Relaxed structures from a DFT study of an O vacancy in amorphous In-Zn oxide (In:Zn = 1:2)

They can include metastable forms and reference structures, such as a clean host or a free molecule. Learned potentials proposed many of the starting structures, and made any amorphous part.

A periodic cell (In24O83Zn48, charge +2), relaxed in r2SCAN:
155
Lattice="12.443 0 0 0 12.443 0 0 0 12.443" pbc="T T T"
O 1.586 6.493 0.111
O 8.916 9.573 0.19
O 1.999 0.517 0.419
In 4.149 0.113 0.538
In 11.011 9.442 0.529
O 3.23 10.569 0.483
Zn 8.508 2.111 0.634
In 3.833 6.091 0.572
O 4.895 2.1 0.965
O 4.207 8.156 1.024
O 8.483 0.174 1.066
O 10.574 2.107 1.07
O 11.187 7.505 1.439
O 0.643 9.627 1.362
O 6.602 10.162 1.534
O 0.7 3.534 1.641
O 5.78 5.893 1.601
In 10.488 12.441 1.731
Zn 1.14 1.548 1.787
Zn 3.438 3.174 1.755
In 0.92 7.568 1.751
In 7.858 5.315 1.893
Zn 5.955 8.105 1.943
O 7.708 3.138 2.098
Zn 11.22 3.515 2.262
In 8.458 9.565 2.324
O 7.827 7.585 2.447
In 3.534 9.797 2.42
O 3.269 5.061 2.452
O 10.423 10.326 2.503
O 4.451 11.822 2.531
Zn 5.927 2.419 2.565
O 0.002 0.178 2.7
O 9.834 4.885 2.71
Zn 6.358 11.579 2.921
Zn 10.681 6.571 3.026
Zn 0.506 10.706 3.044
O 2.604 1.946 3.133
Zn 1.459 4.664 3.126
O 0.2 6.158 3.209
O 2.372 7.975 3.309
Zn 8.392 1.798 3.526
O 6.634 0.925 3.609
In 5.061 5.382 3.563
O 5.089 8.95 3.657
Zn 3.17 0.12 3.777
O 9.882 0.564 3.822
O 7.743 10.568 4.013
O 2.302 10.823 3.979
O 7.159 5.37 4.088
O 11.457 3.153 4.23
O 5.04 3.349 4.189
Zn 8.021 7.103 4.369
O 12.436 9.314 4.364
Zn 10.558 9.439 4.429
Zn 9.617 4.108 4.524
In 11.86 1.079 4.558
O 9.989 7.506 4.564
In 0.747 7.413 4.761
In 3.674 8.217 5.024
Zn 8.874 11.751 5.015
In 2.938 2.729 5.106
O 1.849 4.633 5.066
Zn 6.277 9.723 5.128
O 8.329 2.855 5.154
Zn 5.697 1.026 5.29
O 4.607 6.355 5.422
Zn 6.636 3.828 5.492
O 3.671 0.726 5.634
Zn 1.199 10.328 5.69
O 0.902 2.078 5.849
O 7.25 8.133 5.787
O 5.955 11.552 5.83
O 12.351 11.881 5.83
In 12.377 4.089 6.017
O 9.867 10.256 5.994
O 10.242 4.774 6.238
O 1.882 8.431 6.219
Zn 10.522 6.7 6.307
O 0.029 6.286 6.394
Zn 3.26 5.347 6.463
O 4.55 9.311 6.547
Zn 6.254 6.734 6.686
O 8.758 0.091 6.826
Zn 8.156 1.909 6.844
O 6.158 2.221 6.792
In 4.129 11.348 6.842
O 3.531 3.55 6.928
Zn 8.572 9.103 6.856
O 7.122 4.982 7.117
Zn 10.678 11.587 7.168
In 1.123 0.547 7.296
O 2.137 11.099 7.474
Zn 7.02 11.897 7.469
Zn 9.029 4.467 7.726
Zn 1.294 7.188 7.668
O 9.684 7.695 7.701
O 3.094 6.537 8.024
In 4.413 2.116 8.119
Zn 4.117 8.222 8.139
O 7.482 10.149 8.147
O 11.675 0.522 8.218
O 12.138 3.615 8.163
O 5.211 0.093 8.304
O 8.908 2.638 8.463
O 5.915 7.438 8.481
Zn 10.803 2.215 8.614
O 2.372 1.575 8.661
Zn 6.249 4.468 8.728
Zn 8.385 6.857 9.002
O 10.673 10.538 9.094
Zn 1.351 3.099 9.163
O 0.114 7.249 9.169
Zn 6.309 9.22 9.31
Zn 2.278 10.414 9.333
O 9.773 5.352 9.387
In 10.807 8.45 9.396
O 4.265 9.793 9.44
In 11.841 5.245 9.521
O 4.736 3.719 9.6
Zn 8.749 10.523 9.588
Zn 3.364 5.402 9.656
O 1.518 4.881 9.956
O 7.219 5.588 9.971
O 8.787 8.486 10.068
Zn 5.186 12.109 10.103
Zn 8.533 1.505 10.195
In 11.539 12.119 10.233
O 1.192 11.819 10.295
Zn 5.828 6.766 10.429
O 7.971 12.078 10.402
O 10.509 1.465 10.475
Zn 2.09 1.095 10.842
O 4.051 1.09 10.938
O 1.992 9.257 10.89
Zn 8.611 4.668 10.989
O 4.037 6.663 10.98
Zn 0.984 7.647 11.007
O 0.734 2.499 11.059
O 6.279 8.55 11.2
O 8.06 2.908 11.414
O 11.465 8.079 11.376
Zn 4.575 2.886 11.466
O 11.534 4.749 11.629
In 4.215 9.212 11.585
O 5.47 11.315 11.745
Zn 11.327 2.606 11.788
Zn 8.111 7.941 11.84
In 1.207 4.351 12.09
In 1.295 10.964 12.271
In 7.481 11.211 12.305
O 11.527 11.433 12.302
O 3.292 4.073 12.361
O 8.72 6.104 12.432
Zn 10.691 6.377 12.363

A periodic cell (In24O83Zn48, charge +2), relaxed in HSE06:
155
Lattice="12.443 0 0 0 12.443 0 0 0 12.443" pbc="T T T"
O 8.716 6.109 0.007
O 1.587 6.501 0.121
O 8.919 9.59 0.188
O 1.995 0.495 0.435
In 4.144 0.113 0.539
In 11.008 9.446 0.528
O 3.237 10.564 0.474
Zn 8.528 2.124 0.646
In 3.839 6.095 0.579
O 4.88 2.097 0.972
O 4.207 8.158 1.015
O 8.499 0.179 1.071
O 10.593 2.1 1.079
O 11.198 7.515 1.434
O 0.64 9.628 1.355
O 6.613 10.178 1.522
O 0.709 3.543 1.639
O 5.782 5.902 1.615
In 0.921 7.579 1.745
In 10.486 12.44 1.742
Zn 1.135 1.545 1.793
Zn 3.435 3.183 1.761
In 7.857 5.322 1.912
Zn 5.95 8.11 1.949
O 7.712 3.151 2.098
Zn 11.226 3.515 2.271
In 8.45 9.579 2.31
O 7.829 7.605 2.441
In 3.532 9.802 2.41
O 3.281 5.073 2.453
O 10.409 10.325 2.495
O 4.446 11.816 2.517
Zn 5.936 2.418 2.558
O 12.431 0.183 2.708
O 9.834 4.89 2.717
Zn 6.352 11.577 2.922
Zn 10.69 6.574 3.017
Zn 0.506 10.705 3.037
O 2.598 1.95 3.138
Zn 1.468 4.684 3.126
O 0.215 6.183 3.205
O 2.364 7.996 3.301
Zn 8.384 1.792 3.535
O 6.629 0.923 3.609
In 5.068 5.378 3.564
O 5.071 8.96 3.65
Zn 3.171 0.12 3.765
O 9.883 0.561 3.827
O 7.738 10.557 4.007
O 2.299 10.825 3.961
O 7.157 5.387 4.083
O 11.457 3.141 4.238
O 5.046 3.358 4.175
Zn 8.022 7.123 4.361
O 12.43 9.326 4.368
Zn 10.553 9.433 4.429
Zn 9.624 4.108 4.533
In 11.855 1.075 4.559
O 9.994 7.5 4.561
In 0.743 7.438 4.75
In 3.666 8.221 5.012
Zn 8.87 11.739 5.012
In 2.921 2.716 5.104
O 1.839 4.607 5.066
Zn 6.269 9.715 5.126
O 8.329 2.858 5.154
Zn 5.693 1.022 5.292
O 4.593 6.365 5.402
Zn 6.635 3.821 5.493
O 3.67 0.723 5.619
Zn 1.201 10.339 5.682
O 7.25 8.133 5.793
O 5.943 11.544 5.833
O 12.349 11.894 5.831
O 0.89 2.072 5.854
In 12.378 4.085 6.014
O 9.863 10.252 5.993
O 10.261 4.768 6.244
O 1.879 8.43 6.206
Zn 10.528 6.696 6.305
Zn 3.259 5.339 6.448
O 0.035 6.288 6.358
O 4.52 9.321 6.535
Zn 6.256 6.727 6.682
O 8.744 0.08 6.822
Zn 8.159 1.9 6.839
O 6.161 2.206 6.798
In 4.122 11.356 6.833
O 3.56 3.54 6.891
Zn 8.578 9.093 6.868
O 7.128 4.978 7.12
Zn 10.675 11.582 7.167
In 1.117 0.549 7.296
O 2.14 11.116 7.469
Zn 7.01 11.875 7.464
Zn 9.043 4.449 7.727
Zn 1.271 7.175 7.652
O 9.698 7.689 7.709
O 3.069 6.527 8.011
In 4.406 2.116 8.1
Zn 4.098 8.215 8.118
O 11.687 0.501 8.226
O 12.144 3.624 8.165
O 7.483 10.14 8.164
O 5.187 0.092 8.303
O 8.934 2.619 8.45
O 5.88 7.428 8.471
O 2.369 1.585 8.641
Zn 10.826 2.202 8.616
Zn 6.26 4.462 8.736
Zn 8.417 6.84 9.024
O 10.68 10.524 9.106
Zn 1.345 3.097 9.179
O 0.096 7.238 9.167
Zn 6.282 9.208 9.294
Zn 2.284 10.428 9.339
O 9.783 5.337 9.392
In 10.809 8.447 9.402
In 11.842 5.239 9.533
O 4.252 9.777 9.451
O 4.737 3.698 9.581
Zn 8.752 10.506 9.598
Zn 3.349 5.415 9.658
O 1.51 4.884 9.968
O 7.218 5.59 9.972
O 8.8 8.473 10.073
Zn 5.164 12.137 10.111
Zn 8.569 1.5 10.198
In 11.543 12.098 10.236
O 1.188 11.815 10.309
Zn 5.827 6.776 10.42
O 8.005 12.069 10.421
O 10.545 1.45 10.475
Zn 2.073 1.086 10.863
O 1.99 9.259 10.895
O 4.027 1.092 10.956
Zn 8.602 4.676 11.005
O 4.045 6.641 10.993
Zn 0.977 7.654 11.01
O 0.751 2.514 11.078
O 6.269 8.553 11.194
O 8.099 2.9 11.415
O 11.462 8.091 11.375
Zn 4.549 2.89 11.463
O 11.545 4.757 11.631
In 4.214 9.21 11.586
Zn 11.343 2.596 11.796
Zn 8.108 7.959 11.846
O 5.484 11.35 11.751
In 1.21 4.366 12.098
In 1.3 10.953 12.273
In 7.487 11.236 12.31
O 11.536 11.421 12.299
O 3.287 4.087 12.368
Zn 10.688 6.385 12.363

A periodic cell (In24O83Zn48, charge +2), relaxed in r2SCAN:
155
Lattice="12.443 0 0 0 12.443 0 0 0 12.443" pbc="T T T"
Zn 10.744 6.39 0.035
O 11.542 11.399 0.042
O 8.781 6.11 0.095
O 1.583 6.495 0.214
O 3.542 10.695 0.239
O 8.917 9.614 0.278
O 1.806 0.598 0.384
Zn 7.789 2.047 0.437
In 3.795 5.918 0.586
In 3.892 0.342 0.727
In 11.021 9.443 0.699
O 4.858 2.18 1.149
O 4.12 8.044 1.056
O 8.509 0.31 1.198
Zn 6.119 7.623 1.223
O 11.245 1.914 1.363
O 6.493 10.603 1.391
O 5.772 5.689 1.548
O 11.286 7.515 1.544
O 0.772 9.639 1.497
O 0.856 3.627 1.723
Zn 0.847 1.502 1.834
Zn 3.24 3.123 1.823
In 7.892 5.227 1.931
In 1.009 7.578 1.927
In 10.538 12.4 1.887
In 4.466 9.937 2.019
O 7.609 3.105 2.062
In 8.228 9.652 2.315
Zn 11.358 3.557 2.409
O 7.721 7.638 2.365
O 3.301 5.03 2.487
O 10.262 10.293 2.582
O 4.395 11.973 2.612
Zn 5.793 2.627 2.79
O 9.857 4.827 2.76
Zn 6.456 11.942 2.852
O 0.091 12.423 2.949
Zn 10.655 6.57 3.09
O 2.506 1.838 3.232
Zn 1.52 4.801 3.228
Zn 0.822 10.605 3.247
O 0.108 6.101 3.35
Zn 8.404 1.858 3.507
In 5.001 5.557 3.645
O 2.334 7.62 3.556
O 5.136 9.005 3.71
O 6.585 1.133 3.76
O 9.877 0.613 3.9
Zn 3.126 0.027 3.998
O 7.122 5.423 4.049
O 7.627 10.739 3.971
O 11.461 3.108 4.346
Zn 7.925 7.195 4.316
O 4.949 3.521 4.399
O 12.441 9.257 4.438
Zn 10.554 9.45 4.403
O 2.454 10.694 4.466
Zn 9.622 4.093 4.588
O 9.899 7.514 4.578
In 11.875 1.007 4.694
In 0.727 7.353 4.927
In 3.518 8.609 4.957
Zn 6.251 9.818 5.144
Zn 8.844 11.788 5.054
In 2.831 2.705 5.192
O 8.284 2.89 5.195
O 1.837 4.616 5.155
Zn 5.712 1.097 5.463
O 4.55 6.508 5.502
Zn 6.648 3.939 5.552
O 3.707 0.843 5.812
O 7.213 8.204 5.776
O 5.873 11.604 5.903
O 0.867 2.016 6.02
In 12.316 4.113 6.043
Zn 1.079 10.277 5.951
O 9.81 10.281 5.956
O 12.283 11.823 6.022
O 10.188 4.786 6.291
Zn 10.448 6.717 6.324
O 1.815 8.441 6.417
Zn 3.29 5.375 6.464
O 12.413 6.268 6.536
O 4.533 9.317 6.639
Zn 6.189 6.858 6.713
O 8.682 0.14 6.854
Zn 8.241 1.987 6.926
Zn 8.549 9.132 6.862
O 6.173 2.366 6.956
In 4.082 11.351 6.971
O 3.199 3.556 7.199
O 7.123 5.1 7.165
Zn 10.596 11.497 7.284
In 0.965 0.479 7.525
Zn 6.966 11.932 7.515
O 2.115 11.119 7.65
O 9.586 7.683 7.72
Zn 1.29 7.167 7.81
Zn 9.059 4.553 7.853
In 4.384 2.053 8.147
O 12.207 3.651 8.134
O 3.095 6.432 8.138
Zn 4.13 8.107 8.127
O 7.522 10.205 8.145
O 11.477 0.478 8.344
O 5.193 0.101 8.434
Zn 1.673 3.331 8.531
O 9.036 2.672 8.598
O 6.075 7.549 8.64
Zn 6.259 4.355 8.706
O 2.303 1.531 8.833
Zn 10.963 2.26 8.888
Zn 8.141 6.955 8.954
O 10.738 10.41 9.1
O 0.111 7.16 9.321
O 9.85 5.469 9.443
In 10.714 8.341 9.445
Zn 6.227 9.457 9.413
O 4.146 9.537 9.512
Zn 2.235 10.347 9.454
O 4.739 3.642 9.633
In 11.892 5.145 9.607
Zn 8.77 10.594 9.561
Zn 3.368 5.239 9.739
O 7.232 5.427 10.008
O 1.523 4.578 10.07
O 8.68 8.499 10.093
Zn 8.39 1.692 10.228
Zn 5.55 0.073 10.381
O 1.084 11.704 10.375
In 11.351 12.134 10.414
Zn 5.885 6.664 10.505
O 11.813 1.813 10.638
O 9.136 12.272 10.575
Zn 2.038 0.94 10.712
O 6.531 10.919 10.697
Zn 8.768 4.786 11.015
O 4.025 6.569 11.011
O 3.976 0.95 11.134
O 1.903 9.184 11.05
O 6.672 1.585 11.235
Zn 0.823 7.627 11.156
Zn 4.839 2.731 11.511
O 11.343 8.086 11.469
In 4.005 8.838 11.506
O 9.035 2.996 11.645
O 11.598 4.751 11.745
O 6.242 8.121 11.755
Zn 8.232 7.961 11.882
Zn 10.894 2.683 12.055
In 1.194 4.399 12.204
In 7.821 11.404 12.205
O 3.251 3.93 12.346
In 1.341 10.929 12.362

A periodic cell (In24O83Zn48, charge +2), relaxed in HSE06:
155
Lattice="12.443 0 0 0 12.443 0 0 0 12.443" pbc="T T T"
Zn 10.742 6.398 0.036
O 11.544 11.389 0.041
O 8.78 6.107 0.114
O 1.586 6.516 0.224
O 3.54 10.687 0.239
O 8.92 9.625 0.278
O 1.811 0.578 0.393
Zn 7.808 2.048 0.434
In 3.806 5.923 0.598
In 3.883 0.336 0.728
In 11.016 9.448 0.7
O 4.133 8.046 1.049
O 8.538 0.31 1.177
O 4.821 2.175 1.156
Zn 6.127 7.613 1.219
O 11.255 1.917 1.368
O 6.5 10.617 1.387
O 11.292 7.528 1.541
O 0.77 9.642 1.492
O 5.778 5.69 1.558
O 0.876 3.635 1.717
Zn 0.845 1.494 1.831
Zn 3.217 3.136 1.824
In 7.894 5.216 1.942
In 1.003 7.591 1.925
In 10.543 12.405 1.891
In 4.484 9.939 1.995
O 7.604 3.107 2.055
In 8.225 9.672 2.304
Zn 11.374 3.553 2.424
O 7.721 7.67 2.363
O 3.312 5.046 2.492
O 10.252 10.299 2.574
O 4.386 11.963 2.598
Zn 5.791 2.617 2.779
O 9.859 4.824 2.765
Zn 6.434 11.927 2.879
O 0.08 12.428 2.958
Zn 10.662 6.567 3.08
O 2.496 1.841 3.245
Zn 1.532 4.82 3.236
Zn 0.809 10.602 3.246
O 0.12 6.121 3.343
Zn 8.393 1.852 3.513
O 2.312 7.647 3.556
In 5.011 5.54 3.65
O 5.102 9.034 3.706
O 6.579 1.13 3.758
O 9.881 0.614 3.897
Zn 3.123 0.026 3.988
O 7.126 5.435 4.036
O 7.625 10.731 3.968
Zn 7.928 7.21 4.303
O 11.472 3.102 4.358
O 4.959 3.521 4.393
O 12.429 9.264 4.443
Zn 10.544 9.443 4.4
O 2.437 10.701 4.465
Zn 9.634 4.091 4.599
O 9.906 7.505 4.575
In 11.871 1.005 4.695
In 0.716 7.374 4.919
In 3.496 8.631 4.947
Zn 6.24 9.809 5.138
Zn 8.848 11.781 5.05
In 2.81 2.69 5.199
O 8.289 2.891 5.193
O 1.832 4.592 5.158
Zn 5.701 1.1 5.462
O 4.552 6.494 5.491
Zn 6.654 3.933 5.553
O 3.699 0.841 5.801
O 7.213 8.205 5.773
Zn 1.077 10.286 5.95
O 5.857 11.601 5.898
O 0.856 2.007 6.027
In 12.318 4.112 6.048
O 9.807 10.278 5.955
O 12.28 11.836 6.023
O 10.206 4.781 6.298
Zn 10.451 6.713 6.324
O 1.801 8.444 6.41
Zn 3.29 5.368 6.461
O 12.421 6.269 6.508
O 4.5 9.328 6.63
Zn 6.195 6.848 6.698
O 8.67 0.135 6.848
Zn 8.235 1.98 6.923
Zn 8.553 9.122 6.867
O 6.168 2.357 6.957
In 4.076 11.361 6.961
O 3.197 3.542 7.191
O 7.13 5.093 7.169
Zn 10.6 11.489 7.286
In 0.965 0.477 7.521
Zn 6.96 11.908 7.499
O 9.593 7.674 7.728
O 2.123 11.135 7.652
Zn 1.277 7.158 7.799
Zn 9.08 4.541 7.861
In 4.384 2.058 8.139
O 12.211 3.661 8.137
O 3.084 6.431 8.133
Zn 4.133 8.108 8.12
O 7.523 10.196 8.152
O 5.176 0.108 8.426
O 11.495 0.461 8.35
Zn 1.673 3.324 8.538
O 9.041 2.66 8.591
O 6.068 7.544 8.63
Zn 6.27 4.352 8.716
O 2.302 1.524 8.825
Zn 10.973 2.246 8.878
Zn 8.136 6.955 8.954
O 10.737 10.4 9.108
O 0.094 7.153 9.318
In 10.708 8.339 9.45
Zn 6.224 9.46 9.423
O 9.864 5.453 9.451
O 4.148 9.521 9.531
Zn 2.248 10.357 9.459
O 4.736 3.634 9.62
In 11.897 5.14 9.617
Zn 8.769 10.589 9.57
Zn 3.359 5.249 9.748
O 7.233 5.433 10.011
O 1.52 4.574 10.079
O 8.687 8.486 10.095
Zn 8.408 1.69 10.239
Zn 5.567 0.084 10.37
O 1.085 11.694 10.389
In 11.353 12.128 10.417
Zn 5.887 6.678 10.503
O 11.787 1.795 10.636
O 9.15 12.268 10.579
Zn 2.059 0.915 10.701
O 6.566 10.938 10.693
Zn 8.769 4.795 11.022
O 4.031 6.566 11.025
O 3.983 0.934 11.147
O 1.904 9.185 11.055
O 6.677 1.595 11.233
Zn 0.811 7.642 11.152
Zn 4.833 2.722 11.512
O 11.336 8.094 11.468
In 3.987 8.822 11.511
O 9.042 3.002 11.645
O 11.619 4.763 11.748
O 6.246 8.125 11.755
Zn 8.233 7.97 11.887
Zn 10.898 2.679 12.056
In 1.204 4.435 12.216
In 7.838 11.41 12.206
O 3.249 3.958 12.346
In 1.34 10.925 12.365

A periodic cell (In24O83Zn48, charge +2), relaxed in r2SCAN:
155
Lattice="12.443 0 0 0 12.443 0 0 0 12.443" pbc="T T T"
Zn 10.723 6.404 0.04
O 11.582 11.393 0.049
O 8.766 6.109 0.101
O 1.566 6.503 0.24
O 8.906 9.669 0.246
O 3.564 10.723 0.224
O 1.831 0.616 0.379
Zn 7.827 2.014 0.495
In 3.77 5.958 0.616
In 3.922 0.359 0.724
In 11.006 9.451 0.684
O 4.838 2.229 1.128
O 4.115 8.073 1.059
O 8.543 0.278 1.277
Zn 6.113 7.628 1.258
O 11.252 1.913 1.366
O 6.475 10.642 1.379
O 11.273 7.526 1.549
O 0.787 9.647 1.514
O 5.758 5.695 1.568
Zn 0.85 1.5 1.831
O 0.851 3.63 1.753
Zn 3.217 3.138 1.874
In 7.888 5.229 1.937
In 0.992 7.595 1.949
In 10.558 12.389 1.906
In 4.471 9.961 2.02
O 7.611 3.106 2.078
In 8.225 9.702 2.272
Zn 11.351 3.548 2.425
O 7.728 7.675 2.365
O 3.291 5.045 2.511
O 10.272 10.283 2.582
O 4.39 11.996 2.615
Zn 5.79 2.639 2.785
O 9.853 4.822 2.772
Zn 6.47 11.96 2.85
O 0.107 12.429 2.959
Zn 10.645 6.569 3.088
O 2.506 1.84 3.255
Zn 1.512 4.815 3.254
Zn 0.828 10.607 3.259
O 0.097 6.11 3.362
Zn 8.406 1.837 3.524
O 2.329 7.608 3.573
In 5.002 5.56 3.66
O 5.135 9.01 3.705
O 6.571 1.146 3.765
O 9.892 0.609 3.925
Zn 3.126 0.028 4.01
O 7.631 10.745 3.965
O 7.127 5.435 4.052
Zn 7.925 7.218 4.303
O 11.464 3.106 4.36
O 4.951 3.523 4.407
O 0.004 9.254 4.444
Zn 10.556 9.437 4.392
O 2.464 10.691 4.476
Zn 9.618 4.085 4.599
O 9.902 7.505 4.586
In 11.881 1.006 4.708
In 0.721 7.351 4.944
In 3.519 8.608 4.955
Zn 6.261 9.818 5.133
Zn 8.855 11.774 5.059
In 2.838 2.701 5.213
O 8.279 2.881 5.208
O 1.839 4.609 5.176
Zn 5.716 1.091 5.478
O 4.551 6.503 5.517
Zn 6.648 3.934 5.558
O 3.711 0.837 5.83
O 7.213 8.203 5.778
O 5.883 11.598 5.912
O 0.874 2.012 6.035
Zn 1.084 10.27 5.96
O 9.822 10.268 5.951
O 12.294 11.818 6.024
In 12.313 4.103 6.06
O 10.183 4.763 6.31
Zn 10.438 6.695 6.322
O 1.816 8.434 6.431
Zn 3.295 5.364 6.473
O 12.407 6.259 6.548
O 4.539 9.305 6.637
Zn 6.197 6.853 6.715
O 8.691 0.131 6.856
Zn 8.238 1.973 6.938
Zn 8.567 9.114 6.856
O 6.17 2.361 6.979
In 4.09 11.336 6.976
O 3.209 3.55 7.225
O 7.115 5.086 7.175
Zn 10.612 11.47 7.288
In 0.975 0.468 7.531
Zn 6.985 11.909 7.523
O 9.581 7.654 7.722
O 2.122 11.112 7.652
Zn 1.284 7.159 7.817
Zn 9.054 4.523 7.871
O 12.206 3.632 8.149
O 3.087 6.419 8.144
Zn 4.12 8.092 8.118
O 7.556 10.188 8.147
In 4.385 2.031 8.167
O 11.488 0.458 8.348
O 5.199 0.081 8.444
Zn 1.673 3.322 8.545
O 9.026 2.637 8.625
O 6.07 7.529 8.646
Zn 6.248 4.338 8.713
O 2.305 1.523 8.848
Zn 10.962 2.235 8.895
Zn 8.14 6.93 8.961
O 10.785 10.365 9.076
O 0.124 7.13 9.34
In 10.73 8.305 9.437
Zn 6.231 9.428 9.369
O 9.845 5.446 9.453
O 4.129 9.523 9.489
Zn 2.238 10.329 9.454
In 11.886 5.122 9.621
Zn 8.805 10.518 9.585
O 4.74 3.621 9.676
Zn 3.334 5.265 9.755
O 7.227 5.402 10.012
O 1.516 4.554 10.099
O 8.7 8.461 10.097
Zn 8.445 1.598 10.25
O 1.108 11.694 10.379
In 11.382 12.098 10.41
Zn 5.522 12.43 10.387
Zn 5.886 6.638 10.525
O 11.8 1.796 10.647
O 9.205 12.19 10.56
Zn 2.038 0.935 10.724
O 6.472 10.807 10.71
Zn 8.762 4.772 11.031
O 4.022 6.562 11.027
O 4.005 0.983 11.122
O 1.925 9.181 11.07
Zn 0.833 7.637 11.17
O 6.877 1.145 11.393
Zn 4.597 2.822 11.542
O 11.351 8.08 11.471
In 4.054 8.864 11.5
O 9.005 2.969 11.643
O 11.565 4.747 11.759
O 6.239 8.077 11.784
Zn 8.218 7.997 11.898
Zn 10.874 2.664 12.059
In 1.147 4.419 12.239
In 7.763 11.516 12.164
O 3.191 3.969 12.392
In 1.361 10.925 12.373

A periodic cell (In24O83Zn48, charge +2), relaxed in HSE06:
155
Lattice="12.443 0 0 0 12.443 0 0 0 12.443" pbc="T T T"
Zn 10.717 6.414 0.04
O 11.591 11.382 0.049
O 8.762 6.108 0.122
O 1.571 6.523 0.248
O 8.91 9.685 0.245
O 3.565 10.713 0.221
O 1.839 0.597 0.385
Zn 7.856 2.016 0.498
In 3.78 5.961 0.631
In 3.916 0.352 0.724
In 10.999 9.458 0.684
O 4.796 2.225 1.138
O 4.125 8.071 1.057
Zn 6.121 7.618 1.248
O 8.577 0.282 1.269
O 11.265 1.914 1.373
O 6.481 10.665 1.371
O 11.28 7.54 1.544
O 0.79 9.648 1.508
O 5.763 5.696 1.577
O 0.873 3.639 1.745
Zn 0.849 1.491 1.827
Zn 3.191 3.148 1.877
In 7.889 5.217 1.947
In 0.987 7.607 1.946
In 10.567 12.393 1.914
In 4.493 9.963 1.993
O 7.604 3.109 2.074
In 8.222 9.728 2.258
Zn 11.37 3.545 2.439
O 7.727 7.714 2.357
O 3.304 5.058 2.516
O 10.265 10.289 2.574
O 4.379 11.985 2.601
Zn 5.787 2.629 2.774
O 9.856 4.817 2.774
Zn 6.442 11.945 2.881
O 0.098 12.433 2.969
Zn 10.653 6.564 3.077
O 2.493 1.844 3.271
Zn 1.525 4.836 3.262
Zn 0.818 10.603 3.257
O 0.11 6.128 3.354
Zn 8.395 1.827 3.531
O 2.31 7.633 3.572
In 5.015 5.544 3.665
O 5.102 9.042 3.701
O 6.563 1.145 3.766
O 9.899 0.611 3.927
Zn 3.124 0.028 4.002
O 7.134 5.447 4.035
O 7.63 10.739 3.961
Zn 7.929 7.235 4.284
O 11.475 3.1 4.372
O 4.961 3.525 4.402
O 12.435 9.261 4.447
Zn 10.546 9.43 4.387
O 2.447 10.698 4.478
Zn 9.628 4.08 4.607
O 9.908 7.497 4.579
In 11.88 1.003 4.711
In 0.712 7.373 4.935
In 3.497 8.633 4.943
Zn 6.251 9.809 5.127
Zn 8.861 11.767 5.057
In 2.813 2.687 5.224
O 8.284 2.88 5.207
O 1.833 4.588 5.181
Zn 5.705 1.097 5.48
O 4.555 6.49 5.505
Zn 6.653 3.927 5.561
O 3.703 0.838 5.821
O 7.214 8.203 5.77
O 9.82 10.263 5.95
O 5.864 11.596 5.906
O 0.861 2.004 6.046
Zn 1.08 10.278 5.96
O 12.291 11.829 6.027
In 12.314 4.104 6.063
O 10.201 4.758 6.313
Zn 10.44 6.69 6.319
O 1.801 8.438 6.424
Zn 3.293 5.361 6.469
O 12.412 6.26 6.516
O 4.506 9.316 6.628
Zn 6.205 6.842 6.699
O 8.676 0.123 6.852
Zn 8.233 1.963 6.937
Zn 8.572 9.101 6.858
O 6.165 2.354 6.985
In 4.083 11.346 6.967
O 3.207 3.537 7.218
O 7.126 5.079 7.178
Zn 10.611 11.46 7.296
In 0.974 0.464 7.529
Zn 6.977 11.879 7.506
O 9.587 7.642 7.729
O 2.13 11.126 7.656
Zn 1.266 7.152 7.805
Zn 9.075 4.508 7.875
O 3.072 6.421 8.138
Zn 4.123 8.094 8.111
O 7.554 10.172 8.143
In 4.381 2.034 8.162
O 12.21 3.647 8.15
O 5.181 0.087 8.437
O 11.508 0.44 8.357
O 9.036 2.625 8.617
Zn 1.673 3.317 8.551
O 6.059 7.517 8.636
Zn 6.258 4.331 8.72
O 2.304 1.518 8.843
Zn 10.977 2.221 8.885
Zn 8.139 6.919 8.963
O 10.769 10.357 9.087
O 0.101 7.128 9.335
In 10.716 8.308 9.441
Zn 6.231 9.419 9.379
O 9.854 5.429 9.461
O 4.135 9.505 9.514
Zn 2.254 10.337 9.461
In 11.887 5.122 9.629
Zn 8.781 10.519 9.601
O 4.735 3.61 9.664
Zn 3.321 5.28 9.761
O 7.222 5.401 10.019
O 1.509 4.557 10.105
O 8.699 8.443 10.098
Zn 8.473 1.597 10.264
O 1.109 11.682 10.393
In 11.384 12.09 10.413
Zn 5.552 12.438 10.377
Zn 5.887 6.651 10.522
O 11.782 1.779 10.645
O 9.227 12.191 10.567
Zn 2.06 0.909 10.715
O 6.548 10.83 10.678
Zn 8.76 4.782 11.04
O 4.027 6.556 11.045
O 4.017 0.969 11.134
O 1.923 9.178 11.074
Zn 0.812 7.651 11.167
O 6.9 1.137 11.403
Zn 4.566 2.822 11.542
O 11.337 8.091 11.469
In 4.025 8.838 11.507
O 9.018 2.978 11.648
O 11.585 4.761 11.761
O 6.234 8.089 11.778
Zn 8.214 8.014 11.902
Zn 10.884 2.659 12.06
In 1.155 4.455 12.248
In 7.782 11.54 12.166
O 3.188 3.996 12.389
In 1.362 10.919 12.376
